Relaxed structures from a DFT study of an O vacancy near the interface of amorphous SiO2 on amorphous InGaZnO4

They can include metastable forms and reference structures, such as a clean host or a free molecule. Learned potentials proposed many of the starting structures, and made any amorphous part.

A periodic cell (Ga20In20O149Si35Zn20), relaxed in r2SCAN:
244
Lattice="11 0 0 0 11 0 0 0 26.3236" pbc="T T T"
O 4.374 7.431 0.049
O 4.771 10.367 0.017
O 6.674 4.526 0.145
Si 9.244 9.992 0.14
O 7.536 9.806 0.209
O 6.862 1.821 0.372
O 9.643 0.458 0.539
Zn 8.869 2.135 0.623
O 4.528 3.041 0.635
Zn 0.425 5.77 0.569
O 1.544 7.507 0.563
O 1.923 2.58 0.702
Ga 6.309 0.144 0.774
O 2.096 10.473 0.792
O 9.49 5.988 0.975
O 9.967 8.955 1.178
In 5.955 6.273 1.31
Zn 3.151 3.832 1.805
Ga 0.854 8.705 1.945
In 1.827 1.04 2.142
In 8.702 7.499 2.063
O 9.086 3.174 2.232
O 1.036 4.798 2.214
O 4.418 5.378 2.534
O 6.052 10.762 2.539
Zn 4.552 9.376 2.767
Ga 10.72 3.639 2.882
O 2.589 8.444 2.892
O 10.804 7.477 3.128
O 0.669 10.274 3.121
O 6.081 2.866 3.159
O 3.442 10.925 3.226
O 3.139 2.548 3.337
O 0.488 2.053 3.419
Zn 7.904 2.453 3.538
Zn 3.593 6.898 3.597
In 4.952 1.263 3.794
Ga 5.579 4.514 3.766
O 8.102 8.609 3.764
O 7.071 5.624 3.891
Zn 0.75 5.934 3.931
Zn 7.237 10.306 4.128
O 5.107 8.088 4.153
Ga 2.188 9.899 4.169
O 8.483 0.793 4.392
O 10.348 4.536 4.527
In 10.633 0.609 4.676
O 2.404 6.154 4.902
Zn 6.809 7.363 4.903
In 9.91 8.243 4.885
Ga 2.532 2.26 5.068
O 5.703 10.838 5.328
O 1.835 0.562 5.354
O 4.833 4.721 5.436
In 8.413 4.944 5.425
O 7.295 3.161 5.629
O 4.351 2.098 5.709
O 2.702 9.019 5.697
O 10.782 9.836 5.788
O 8.581 6.965 5.901
Zn 4.822 9.045 5.953
O 0.187 7.009 6.101
O 1.908 3.594 6.191
Ga 3.184 5.019 6.248
O 10.217 1.881 6.327
Zn 10.932 3.698 6.352
In 8.078 1.373 6.522
Ga 1.885 7.552 6.501
Ga 5.621 3.524 6.716
O 6.197 7.869 6.9
Ga 4.697 0.744 6.988
O 8.232 10.373 7.094
O 9.493 4.781 7.306
In 2.033 10.507 7.278
O 3.021 6.421 7.414
Ga 10.025 6.629 7.535
O 6.126 1.715 7.649
Zn 10.089 9.842 7.639
O 4.297 10.05 7.603
O 6.63 4.893 7.665
Ga 7.524 8.817 7.783
O 3.005 1.251 7.903
O 4.042 3.95 7.856
O 1.576 8.627 8.167
O 9.23 8.149 8.28
Zn 10.445 1.706 8.402
O 8.569 2.242 8.45
Ga 2.522 2.927 8.384
Zn 5.709 6.582 8.388
O 0.36 0.025 8.481
Ga 7.972 4.001 8.623
O 0.673 3.253 8.695
O 0.381 6.156 8.786
In 2.31 6.947 9.387
Ga 6.573 1.426 9.511
O 4.374 7.608 9.495
O 6.861 9.189 9.47
Ga 10.827 4.643 9.637
In 4.733 9.605 9.728
Zn 4.823 4.098 9.811
O 6.597 3.279 9.909
O 8.98 4.858 9.934
Zn 0.939 9.625 10.002
O 5.004 0.615 10.063
O 3.147 2.963 10.198
O 6.332 6.136 10.416
O 3.52 5.517 10.56
O 7.719 0.728 10.775
In 8.359 9.657 10.825
O 2.785 10.093 10.767
O 10.325 10.323 10.847
In 3.189 1.09 11.075
O 1.394 7.954 11.071
Ga 7.971 5.839 11.206
O 0.566 4.941 11.307
Ga 4.803 6.714 11.313
O 9.819 2.497 11.399
Zn 2.384 4.212 11.485
O 9.006 7.288 11.64
Ga 10.617 0.878 11.832
In 7.78 2.649 11.779
O 1.307 1.597 12.002
O 4.766 8.484 12.032
In 0.149 6.889 12.34
O 5.752 2.508 12.372
Zn 10.598 3.825 12.601
O 7.648 4.629 12.559
In 2.698 8.91 12.719
O 7.576 9.48 12.742
O 3.634 1.126 13.146
O 4.602 5.715 13.062
O 9.945 0.045 13.407
O 2.491 4.153 13.425
O 2.208 6.848 13.376
Zn 8.52 7.922 13.5
Ga 5.763 9.211 13.496
Si 5.157 1.545 13.573
O 10.257 5.489 13.638
O 5.972 0.133 13.66
Zn 7.941 0.195 13.678
O 10.412 8.38 13.701
O 1.379 10.134 13.77
In 6.012 4.223 13.889
Si 3.144 5.609 13.872
In 1.922 2.063 14.025
O 8.246 2.097 13.973
O 10.875 2.699 14.147
Si 10.844 9.873 14.155
O 6.681 7.801 14.385
O 4.086 9.234 14.492
O 5.181 2.545 14.815
Si 9.472 2.557 14.958
Si 9.763 5.458 15.178
O 8.668 6.658 15.399
O 9.074 4.035 15.51
O 6.353 5.343 15.515
O 3.429 5.622 15.465
Si 7.019 6.765 15.607
O 10.36 10.036 15.714
O 2.105 2.067 16.007
O 0.035 5.679 16.135
Si 4.051 9.733 16.053
O 9.723 1.567 16.206
O 5.36 10.662 16.24
O 2.734 10.552 16.488
O 7.888 10.794 16.454
Si 9.494 0.03 16.65
Si 3.598 5.128 17.004
O 6.661 7.442 17.029
O 4.405 3.756 17.092
O 4.234 8.509 17.081
Si 6.499 0.22 17.216
Si 2.463 1.027 17.154
O 6.316 1.815 17.422
O 2.101 4.971 17.628
Si 0.586 5.53 17.634
O 4.454 6.147 17.937
Si 5.263 7.533 17.851
O 3.785 1.425 18.026
Si 4.958 2.539 17.968
O 1.259 0.949 18.234
O 9.901 10.815 18.191
O 0.573 7.024 18.268
O 10.605 4.583 18.515
O 6.433 10.537 18.68
Si 10.903 0.754 19.063
O 10.08 2.126 19.326
O 5.722 8.091 19.313
O 5.327 3.089 19.457
O 2.591 8.156 19.59
Si 1.149 7.423 19.709
Si 10.34 3.639 19.8
Si 5.861 9.622 19.869
O 4.349 9.986 20.349
O 0.243 0.071 20.481
O 3.1 4.051 20.471
O 0.147 8.438 20.474
O 1.341 6.087 20.586
Si 4.681 3.873 20.696
O 9.104 4.209 20.717
O 0.637 3.587 20.754
O 5.258 5.385 20.861
Si 3.317 8.859 20.864
Si 1.769 4.642 21.143
O 6.774 9.822 21.18
Si 0.584 9.752 21.329
O 4.022 7.678 21.74
O 2.159 9.613 21.706
O 4.924 3.069 22.078
Si 5.004 6.435 22.061
Si 8.786 4.02 22.294
O 6.467 7.005 22.407
O 7.514 3.067 22.493
O 1.939 4.817 22.738
O 10.796 9.807 22.721
Si 6.739 10.415 22.701
O 6.071 0.879 22.799
O 8.864 8.029 22.917
Si 6.097 2.47 23.011
O 10.116 3.481 23.016
O 8.454 5.415 23.133
O 8.304 10.606 23.114
O 4.403 5.608 23.344
Si 7.787 6.903 23.288
Si 9.408 9.479 23.43
O 5.983 9.418 23.697
Si 2.964 5.111 23.942
O 5.845 2.89 24.551
Si 10.568 3.501 24.575
O 0.752 2.414 24.725
O 2.995 3.751 24.833
O 2.477 6.38 24.836
O 7.43 6.958 24.896
O 9.67 9.432 25.012
O 2.962 0.972 25.127
O 2.873 9.108 25.106
O 10.881 4.986 25.164
Si 2.225 2.422 25.431
O 9.15 3.183 25.364
In 5.998 8.555 25.487
In 8.543 5.199 25.684
Si 2.801 7.625 25.818
Si 3.15 10.533 25.893
Si 5.892 3.091 26.173

A periodic cell (Ga20In20O149Si35Zn20, charge -2), relaxed in r2SCAN:
244
Lattice="11 0 0 0 11 0 0 0 26.3236" pbc="T T T"
O 6.504 4.529 0.127
O 7.475 9.898 0.106
Si 9.131 9.991 0.19
O 4.573 10.485 0.211
O 6.864 1.83 0.377
O 4.467 2.859 0.596
O 1.099 7.613 0.576
Ga 6.241 0.14 0.698
O 9.681 0.39 0.687
Zn 8.859 2.042 0.688
O 1.817 2.655 0.676
Zn 0.297 5.768 0.705
O 1.894 10.579 0.753
In 5.727 6.553 1.024
O 3.745 7.728 1.06
O 9.408 5.793 1.275
O 9.632 8.854 1.257
Zn 3.201 3.784 1.746
In 1.628 1.084 2.115
Ga 0.361 8.657 2.082
In 8.341 7.334 2.171
Zn 4.354 9.386 2.248
O 9.043 3.079 2.305
O 0.928 4.882 2.369
O 4.353 5.374 2.43
O 5.986 10.818 2.491
Ga 10.579 3.758 2.992
O 1.903 8.289 3.103
O 0.43 10.405 3.1
O 3.292 10.796 3.118
O 3.066 2.474 3.24
O 5.976 2.903 3.181
Zn 3.325 6.943 3.297
O 10.347 7.452 3.288
O 0.486 2.212 3.582
Zn 7.792 2.529 3.629
In 4.805 1.226 3.672
Ga 5.525 4.599 3.671
O 4.786 8.192 3.856
O 7.013 5.701 4.04
Zn 0.569 6.076 4.003
O 7.869 8.591 3.966
Ga 2.004 9.877 4.103
Zn 7.116 10.352 4.052
O 8.394 0.8 4.402
O 10.112 4.649 4.625
In 10.538 0.64 4.663
Zn 6.391 7.444 4.67
O 2.314 6.212 4.886
Ga 2.36 2.281 4.953
In 9.679 8.319 5.05
O 1.775 0.56 5.314
O 5.566 10.89 5.266
O 4.767 4.752 5.373
O 4.239 2.136 5.642
O 7.262 3.168 5.626
In 8.187 5.114 5.689
O 2.602 9.062 5.673
Zn 4.646 9.14 5.723
O 10.746 9.871 5.823
O 1.811 3.622 6.12
Ga 3.093 5.007 6.123
O 0.119 7.067 6.182
O 10.156 1.896 6.33
Zn 10.811 3.743 6.283
O 8.5 7.162 6.413
Ga 1.876 7.544 6.435
In 8.01 1.323 6.494
Ga 5.534 3.475 6.602
O 5.98 7.879 6.631
Ga 4.62 0.742 6.879
O 8.169 10.257 6.98
In 1.964 10.509 7.23
O 9.458 4.827 7.405
O 3.104 6.419 7.35
O 4.224 10.048 7.519
O 6.069 1.673 7.58
O 6.588 4.897 7.561
Ga 7.522 8.588 7.567
Ga 10.038 6.733 7.693
Zn 10.01 9.921 7.664
O 4.023 3.952 7.831
O 2.971 1.238 7.889
Zn 5.237 6.551 7.896
O 1.61 8.599 8.183
Zn 10.425 1.728 8.36
O 8.516 2.215 8.407
Ga 2.538 2.908 8.4
O 0.34 0.04 8.488
Ga 7.931 3.999 8.6
O 9.296 8.285 8.564
O 0.693 3.223 8.713
O 0.406 6.126 8.846
O 6.822 9.063 9.252
Ga 6.585 1.375 9.416
In 2.331 6.924 9.378
O 4.412 7.526 9.435
Ga 10.831 4.587 9.645
In 4.75 9.553 9.556
Zn 4.864 4.121 9.783
O 6.596 3.225 9.857
O 5.054 0.538 10.032
O 8.988 4.712 9.979
Zn 0.977 9.562 9.967
O 3.206 2.918 10.205
O 6.365 5.949 10.54
In 8.418 9.52 10.524
O 7.773 0.633 10.629
O 3.517 5.492 10.559
O 2.841 10.026 10.731
O 10.374 10.214 10.851
In 3.268 1.022 11.054
O 1.445 7.898 11.09
O 0.595 4.845 11.318
Ga 8.016 5.719 11.26
Ga 4.86 6.652 11.268
O 9.888 2.369 11.392
Zn 2.425 4.154 11.49
O 9.123 7.121 11.636
In 7.843 2.548 11.678
Ga 10.708 0.76 11.814
O 1.395 1.482 12.011
O 4.809 8.394 12.003
O 5.847 2.429 12.341
In 0.232 6.79 12.353
O 7.632 9.399 12.494
Zn 10.596 3.741 12.598
O 7.81 4.47 12.606
In 2.773 8.84 12.68
O 3.735 1.066 13.146
O 4.68 5.627 13.057
O 2.572 4.087 13.438
O 2.293 6.78 13.367
Zn 8.613 7.933 13.369
Ga 5.878 9.142 13.387
O 10.051 10.947 13.414
Zn 8.059 0.105 13.453
Si 5.272 1.468 13.548
O 6.098 0.056 13.597
O 10.39 5.395 13.686
O 10.482 8.292 13.716
O 1.474 10.017 13.807
In 6.122 4.156 13.87
Si 3.233 5.546 13.867
In 2.011 2.004 14.022
O 8.346 1.978 13.96
O 10.962 2.609 14.122
Si 10.931 9.777 14.179
O 6.887 7.827 14.365
O 4.264 9.174 14.465
O 5.319 2.465 14.798
Si 9.564 2.453 14.941
Si 9.871 5.369 15.216
O 9.181 3.934 15.515
O 6.414 5.367 15.45
O 3.497 5.614 15.465
O 8.788 6.561 15.453
Si 7.158 6.749 15.581
O 10.433 9.947 15.737
O 2.164 2.026 16.023
Si 4.25 9.723 16
O 9.867 1.489 16.2
O 0.132 5.613 16.19
O 5.513 10.71 16.218
O 2.922 10.544 16.372
O 8.002 10.792 16.578
Si 9.612 10.972 16.686
Si 3.713 5.151 17.001
O 6.798 7.427 17.007
Si 2.621 0.963 17.115
O 4.507 3.765 17.056
O 4.406 8.54 17.083
Si 6.6 0.262 17.261
O 6.419 1.86 17.515
O 2.235 5.013 17.673
Si 0.713 5.557 17.681
Si 5.417 7.543 17.848
O 4.594 6.161 17.922
O 3.905 1.434 18.006
Si 5.037 2.588 18.002
O 1.501 0.663 18.234
O 10.063 10.761 18.221
O 0.69 7.069 18.283
O 10.767 4.642 18.62
O 6.464 10.57 18.711
Si 0.131 0.666 19.045
O 10.495 2.13 19.142
O 5.868 8.095 19.314
O 5.263 3.23 19.487
O 2.683 8.12 19.674
Si 10.537 3.576 19.81
Si 1.188 7.49 19.751
Si 5.967 9.621 19.902
O 4.453 9.953 20.394
O 0.383 0.149 20.549
O 0.215 8.573 20.451
O 9.135 3.796 20.585
O 3.141 4.376 20.621
O 1.219 6.198 20.703
Si 4.703 4.024 20.771
O 0.72 3.67 20.914
Si 3.412 8.851 20.934
O 5.437 5.46 21.028
O 6.914 9.841 21.181
Si 1.765 4.824 21.323
Si 0.684 9.815 21.396
O 4.115 7.7 21.838
O 2.256 9.625 21.757
O 4.871 3.14 22.107
Si 8.808 4.149 22.127
O 8.678 5.755 22.198
Si 5.101 6.483 22.243
O 6.345 1.108 22.475
O 7.423 3.503 22.62
Si 6.896 10.602 22.64
O 6.489 7.131 22.744
O 10.918 9.871 22.794
O 1.915 5.097 22.913
O 8.885 8.235 22.88
Si 6.122 2.608 22.986
O 10.024 3.693 23.075
Si 8.06 6.886 23.148
O 8.458 10.782 23.08
O 4.404 5.662 23.473
Si 9.49 9.608 23.477
O 6.025 9.845 23.73
Si 2.974 5.227 24.14
O 5.794 2.775 24.549
O 0.729 2.466 24.631
Si 10.531 3.553 24.61
O 8.036 6.574 24.715
O 2.979 3.774 24.855
O 2.867 0.991 25.09
In 5.963 8.373 25.117
O 9.699 9.528 25.062
O 10.879 4.977 25.29
O 2.687 6.383 25.262
O 2.821 9.078 25.272
Si 2.167 2.451 25.415
O 9.166 3.108 25.426
Si 3.03 10.59 25.944
In 8.507 5.042 25.964
Si 5.843 3.042 26.169
Si 2.581 7.734 26.206

A periodic cell (Ga20In20O149Si35Zn20, charge +1, net moment 1 μB), relaxed in r2SCAN:
244
Lattice="11 0 0 0 11 0 0 0 26.3236" pbc="T T T"
Si 8.982 9.746 0.144
O 8.278 0.206 0.404
O 6.481 2.022 0.468
O 4.569 3.973 0.485
Zn 0.493 5.77 0.536
O 1.589 7.522 0.531
O 7.674 8.776 0.5
Zn 8.57 2.167 0.614
Ga 6.366 0.231 0.744
O 2.238 2.516 0.711
O 2.324 10.476 0.84
O 9.567 6.09 0.862
In 5.5 5.839 1.066
O 10.142 9.256 1.166
Ga 1.033 8.778 1.923
Zn 2.995 3.933 1.975
In 8.94 7.602 1.989
In 2.025 1.046 2.234
O 9.033 3.156 2.173
O 1.034 4.751 2.171
O 6.09 10.706 2.451
O 4.267 5.385 2.746
Ga 10.681 3.593 2.838
Zn 4.633 9.385 2.775
O 2.745 8.476 2.875
O 10.944 7.517 3.07
O 0.816 10.286 3.123
O 0.435 1.983 3.238
O 6.005 2.836 3.175
O 3.575 10.946 3.396
O 3.139 2.566 3.457
Zn 7.871 2.504 3.553
O 8.193 8.528 3.659
Ga 5.545 4.494 3.822
Zn 3.671 6.989 3.795
O 7.017 5.605 3.929
Zn 0.782 5.899 3.922
Zn 7.439 10.279 3.859
In 5.097 1.205 4.064
O 8.583 0.81 4.245
Ga 2.272 9.892 4.215
O 5.166 8.193 4.276
O 10.349 4.517 4.47
In 10.675 0.631 4.657
O 2.401 6.136 4.946
Zn 6.843 7.38 4.902
In 9.963 8.19 4.861
Ga 2.607 2.225 5.207
O 6.191 10.847 5.276
O 1.785 0.574 5.402
In 8.393 4.931 5.422
O 4.775 4.58 5.485
O 7.309 3.119 5.565
O 2.692 9.004 5.729
O 10.658 9.85 5.762
O 4.302 1.9 5.943
O 8.586 6.958 5.852
Zn 5.054 9.295 6.011
O 0.201 6.982 6.105
O 10.143 1.866 6.31
O 1.881 3.571 6.276
Zn 10.894 3.661 6.339
Ga 3.164 4.99 6.308
In 7.968 1.231 6.392
Ga 1.902 7.53 6.53
Ga 5.635 3.491 6.769
O 6.234 7.926 6.966
O 9.482 4.766 7.284
In 2.029 10.485 7.282
O 8.221 10.459 7.427
O 3.041 6.403 7.451
Ga 10.043 6.599 7.544
O 6.167 1.811 7.629
O 6.637 4.894 7.636
O 4.263 10.142 7.597
Ga 4.532 0.958 7.719
Zn 10.085 9.808 7.652
O 4.021 3.91 7.928
Ga 7.545 8.813 7.907
O 2.761 1.278 8.197
O 1.558 8.609 8.169
O 9.249 8.104 8.28
Zn 10.392 1.659 8.361
Zn 5.678 6.594 8.382
O 8.519 2.211 8.455
Ga 2.417 3.042 8.487
O 0.344 10.995 8.472
Ga 7.977 4.015 8.621
O 0.578 3.245 8.762
O 0.4 6.125 8.784
Ga 6.836 1.465 9.436
In 2.297 6.971 9.414
O 4.362 7.63 9.495
O 6.872 9.099 9.611
O 5.044 0.713 9.705
Ga 10.791 4.66 9.688
In 4.785 9.604 9.789
O 6.644 3.298 9.931
Zn 4.857 4.107 9.885
O 8.956 4.929 9.914
Zn 0.926 9.662 10.006
O 3.147 3.037 10.272
O 6.271 6.082 10.418
O 3.477 5.561 10.588
O 2.845 10.124 10.741
O 7.681 0.698 10.871
In 8.373 9.631 10.944
O 10.312 10.355 10.852
In 3.135 1.128 11.001
O 1.378 8.014 11.084
Ga 7.925 5.848 11.218
O 0.54 4.982 11.342
Ga 4.775 6.732 11.325
O 9.762 2.545 11.412
Zn 2.366 4.272 11.55
O 8.95 7.312 11.663
Ga 10.565 0.92 11.829
In 7.734 2.653 11.845
O 1.264 1.624 11.969
O 4.77 8.515 12.02
O 5.689 2.523 12.343
In 0.135 6.923 12.355
Zn 10.561 3.855 12.623
O 7.604 4.651 12.585
In 2.688 8.944 12.727
O 7.582 9.481 12.862
O 3.587 1.118 13.074
O 4.563 5.734 13.077
O 9.911 0.076 13.406
O 2.181 6.88 13.379
Si 5.097 1.546 13.534
O 2.451 4.179 13.477
Ga 5.751 9.206 13.52
O 5.922 0.144 13.627
O 10.223 5.521 13.645
Zn 8.505 7.89 13.567
O 10.4 8.412 13.691
O 1.359 10.188 13.743
Zn 7.9 0.205 13.782
In 5.947 4.231 13.899
Si 3.108 5.641 13.896
In 1.883 2.041 14.005
O 8.201 2.113 14.019
O 10.84 2.705 14.146
Si 10.827 9.91 14.138
O 6.603 7.743 14.385
O 4.057 9.218 14.481
O 5.094 2.539 14.782
Si 9.45 2.571 14.981
Si 9.739 5.475 15.188
O 8.63 6.67 15.392
O 9.066 4.051 15.533
O 6.344 5.297 15.546
O 3.406 5.682 15.484
Si 6.975 6.736 15.614
O 10.368 10.058 15.704
O 2.04 2.017 15.991
Si 4.029 9.7 16.048
O 0.009 5.712 16.139
O 9.709 1.579 16.226
O 5.356 10.61 16.215
O 7.881 10.795 16.4
O 2.717 10.52 16.48
Si 9.488 0.033 16.642
O 4.35 3.749 17.042
Si 3.566 5.137 17.006
O 6.637 7.419 17.035
Si 2.436 0.993 17.14
O 4.205 8.472 17.069
Si 6.488 0.208 17.174
O 6.29 1.804 17.343
O 2.069 4.979 17.628
Si 0.556 5.543 17.636
Si 4.936 2.532 17.896
Si 5.239 7.512 17.853
O 3.771 1.412 17.982
O 4.436 6.123 17.961
O 1.258 0.885 18.25
O 9.875 10.788 18.183
O 0.541 7.037 18.275
O 10.581 4.58 18.51
O 6.441 10.543 18.647
Si 10.889 0.71 19.061
O 10.082 2.095 19.296
O 5.7 8.096 19.303
O 5.336 3.095 19.375
O 2.587 8.153 19.586
Si 1.147 7.415 19.708
Si 10.337 3.603 19.772
Si 5.845 9.634 19.829
O 4.334 10.009 20.3
O 3.085 3.981 20.409
O 0.2 0.036 20.495
O 1.364 6.054 20.537
O 0.161 8.406 20.523
Si 4.672 3.859 20.612
O 0.626 3.558 20.736
O 9.108 4.135 20.72
O 5.196 5.386 20.796
Si 3.326 8.872 20.841
Si 1.774 4.607 21.085
O 6.74 9.825 21.153
Si 0.6 9.737 21.351
O 4.057 7.709 21.732
O 2.181 9.628 21.699
O 4.952 3.049 21.983
Si 5.008 6.43 22.008
Si 8.837 3.966 22.299
O 6.507 6.938 22.31
O 7.525 3.082 22.562
O 1.948 4.808 22.679
Si 6.793 10.431 22.658
O 6.083 0.873 22.822
O 10.859 9.776 22.778
O 8.876 8.047 22.874
O 8.383 10.668 22.934
Si 6.081 2.472 22.966
O 10.142 3.373 23.046
O 8.585 5.416 23.078
Si 7.824 6.878 23.196
O 4.409 5.611 23.311
Si 9.404 9.508 23.369
O 6.191 9.405 23.729
Si 2.969 5.08 23.883
O 5.714 2.927 24.482
Si 10.589 3.364 24.607
O 2.974 3.681 24.718
O 2.458 6.334 24.806
O 7.443 6.873 24.785
O 0.767 2.285 24.854
O 9.522 9.532 24.981
O 3.08 0.94 25.096
O 2.931 9.1 25.078
O 10.912 4.874 25.166
Si 2.3 2.365 25.414
O 9.186 3.065 25.397
In 8.705 5.238 25.544
In 6.061 8.421 25.454
Si 2.81 7.605 25.748
Si 3.295 10.507 25.868
Si 5.839 3.32 26.041
O 4.941 10.321 26.228
O 6.905 4.55 26.277
O 4.382 7.37 26.281

A periodic cell (Ga20In20O149Si35Zn20, charge +2), relaxed in r2SCAN:
244
Lattice="11 0 0 0 11 0 0 0 26.3236" pbc="T T T"
O 4.43 7.385 0.005
Si 9.021 9.633 0.156
O 8.391 0.119 0.433
O 6.698 1.968 0.442
O 4.566 3.567 0.406
O 7.665 8.715 0.514
Zn 8.751 2.067 0.606
Zn 0.442 5.786 0.569
O 1.609 7.538 0.557
In 5.031 5.536 0.71
Ga 6.485 0.193 0.778
O 2.153 2.603 0.78
O 9.501 6.065 0.89
O 2.499 10.549 0.886
O 10.164 9.138 1.186
Ga 0.995 8.709 2.016
In 8.937 7.548 2.078
O 9.038 3.115 2.165
Zn 2.753 3.951 2.21
O 0.946 4.8 2.234
In 2.034 1.052 2.258
O 6.092 10.697 2.458
O 4.264 5.368 2.616
Zn 4.61 9.414 2.816
Ga 10.639 3.585 2.893
O 2.72 8.475 2.9
O 5.995 2.832 3.132
O 10.91 7.492 3.14
O 0.815 10.291 3.113
O 0.444 1.992 3.272
O 3.57 10.96 3.448
Zn 7.857 2.478 3.541
O 3.123 2.569 3.522
O 8.173 8.53 3.689
Ga 5.563 4.505 3.759
Zn 3.655 6.987 3.794
O 7.023 5.62 3.89
Zn 7.413 10.276 3.904
In 5.096 1.228 4.085
Zn 0.687 5.894 4.09
O 5.157 8.16 4.241
O 8.578 0.795 4.259
Ga 2.252 9.909 4.25
O 10.288 4.484 4.518
In 10.668 0.628 4.68
O 2.419 6.072 4.902
Zn 6.818 7.37 4.926
In 9.919 8.214 4.926
Ga 2.598 2.212 5.273
O 6.138 10.826 5.278
O 1.783 0.561 5.428
O 4.782 4.581 5.425
O 7.286 3.086 5.534
In 8.33 4.918 5.469
O 2.726 8.985 5.729
O 10.746 9.832 5.774
O 8.566 6.943 5.864
O 4.314 1.92 5.962
Zn 5.012 9.281 6.02
O 0.208 6.941 6.079
O 10.144 1.841 6.339
O 1.873 3.578 6.306
Ga 3.185 4.991 6.3
In 7.98 1.239 6.424
Zn 10.877 3.638 6.4
Ga 1.894 7.54 6.544
Ga 5.617 3.474 6.741
O 6.22 7.923 6.956
O 9.47 4.756 7.294
O 8.264 10.396 7.305
In 2.034 10.475 7.312
O 3.048 6.412 7.431
O 6.17 1.797 7.637
O 6.653 4.882 7.578
Ga 10.052 6.574 7.555
O 4.247 10.141 7.62
Ga 4.531 0.953 7.745
Zn 10.115 9.786 7.669
O 4.027 3.926 7.902
Ga 7.549 8.806 7.892
O 1.523 8.594 8.147
O 2.753 1.298 8.166
O 9.255 8.085 8.263
Zn 10.382 1.641 8.414
Zn 5.668 6.598 8.379
O 8.512 2.207 8.466
Ga 2.405 3.059 8.469
O 0.349 10.986 8.5
Ga 7.963 4.016 8.629
O 0.559 3.241 8.759
O 0.415 6.099 8.77
In 2.291 6.978 9.413
Ga 6.806 1.486 9.461
O 4.349 7.644 9.486
O 6.881 9.152 9.583
O 5.019 0.728 9.716
Ga 10.781 4.653 9.7
In 4.785 9.611 9.818
O 6.627 3.323 9.921
Zn 4.839 4.115 9.888
O 8.947 4.949 9.905
Zn 0.908 9.69 10.053
O 3.129 3.049 10.249
O 6.27 6.11 10.39
O 3.477 5.566 10.576
O 2.829 10.141 10.742
O 7.661 0.719 10.88
O 10.289 10.392 10.864
In 3.111 1.147 11.009
In 8.356 9.656 10.967
O 1.364 8.026 11.071
Ga 7.918 5.869 11.211
O 0.533 5 11.342
Ga 4.772 6.743 11.316
O 9.751 2.571 11.408
Zn 2.356 4.281 11.541
O 8.936 7.338 11.656
Ga 10.55 0.95 11.856
In 7.726 2.664 11.867
O 1.25 1.656 11.973
O 4.774 8.537 11.999
O 5.671 2.542 12.327
In 0.124 6.944 12.357
Zn 10.552 3.878 12.628
O 7.584 4.671 12.572
In 2.682 8.96 12.727
O 7.58 9.503 12.885
O 3.571 1.135 13.073
O 4.556 5.755 13.059
O 9.896 0.098 13.424
O 2.173 6.897 13.364
Si 5.085 1.563 13.522
O 2.447 4.195 13.465
Ga 5.745 9.222 13.517
O 5.911 0.163 13.614
O 10.206 5.544 13.64
Zn 8.498 7.902 13.572
O 10.393 8.433 13.691
O 1.349 10.21 13.725
Zn 7.885 0.216 13.851
In 5.934 4.25 13.895
Si 3.101 5.659 13.882
In 1.877 2.065 14.016
O 8.19 2.137 14.026
O 10.83 2.724 14.143
Si 10.822 9.93 14.141
O 6.582 7.744 14.368
O 4.045 9.229 14.462
O 5.083 2.555 14.77
Si 9.442 2.598 14.985
Si 9.73 5.502 15.187
O 8.618 6.695 15.386
O 9.063 4.077 15.537
O 6.34 5.305 15.543
O 3.403 5.694 15.468
Si 6.961 6.749 15.604
O 10.383 10.08 15.713
O 2.011 2.03 16.003
Si 4.014 9.708 16.032
O 0.005 5.744 16.13
O 9.705 1.605 16.228
O 5.352 10.605 16.19
O 7.882 10.815 16.346
O 2.708 10.536 16.464
Si 9.488 0.057 16.634
O 4.35 3.752 17.018
Si 3.56 5.135 16.984
O 6.617 7.436 17.021
O 4.182 8.476 17.047
Si 6.487 0.21 17.139
Si 2.42 0.999 17.143
O 6.283 1.802 17.318
O 2.065 4.959 17.602
Si 0.567 5.562 17.62
Si 5.215 7.517 17.832
Si 4.932 2.534 17.873
O 4.416 6.127 17.944
O 3.763 1.419 17.974
O 9.841 10.82 18.184
O 1.249 0.872 18.261
O 0.597 7.057 18.254
O 10.579 4.616 18.503
O 6.461 10.531 18.606
Si 10.873 0.719 19.068
O 10.094 2.121 19.311
O 5.343 3.104 19.347
O 5.676 8.097 19.284
O 2.631 8.229 19.563
Si 1.221 7.433 19.678
Si 10.343 3.639 19.763
Si 5.882 9.629 19.798
O 4.402 10.045 20.339
O 0.161 0.02 20.498
O 3.091 3.871 20.478
O 1.513 6.063 20.47
O 0.214 8.377 20.526
Si 4.689 3.848 20.597
O 0.623 3.607 20.736
O 9.131 4.186 20.73
O 5.119 5.407 20.751
Si 3.356 8.925 20.838
Si 1.805 4.613 21.076
O 6.842 9.782 21.084
Si 0.609 9.727 21.342
O 4.058 7.741 21.734
O 2.197 9.677 21.687
O 5.07 3.079 21.968
Si 4.992 6.446 21.969
O 6.516 6.895 22.249
Si 8.881 3.945 22.301
O 7.651 2.944 22.514
Si 6.815 10.371 22.593
O 6.102 0.813 22.725
O 1.932 4.873 22.675
O 10.864 9.72 22.774
Si 6.181 2.403 22.895
O 8.882 7.966 22.883
O 8.379 10.585 22.994
O 10.206 3.422 23.063
O 8.515 5.346 23.142
Si 7.789 6.832 23.189
O 4.416 5.637 23.298
Si 9.422 9.424 23.376
O 6.123 9.336 23.606
Si 2.961 5.145 23.861
O 5.871 2.835 24.433
Si 10.628 3.424 24.625
O 2.966 3.79 24.76
O 2.516 6.412 24.814
O 7.361 6.858 24.776
O 0.809 2.351 24.888
O 9.547 9.402 24.993
O 3.019 9.159 25.131
O 3.155 1.05 25.162
O 10.912 4.939 25.187
O 9.212 3.108 25.414
In 6.09 8.493 25.394
Si 2.333 2.458 25.487
In 8.65 5.232 25.558
Si 2.818 7.673 25.775
Si 3.402 10.596 25.888
Si 5.946 3.166 25.994
O 5.064 10.367 26.16
O 6.774 4.597 26.281
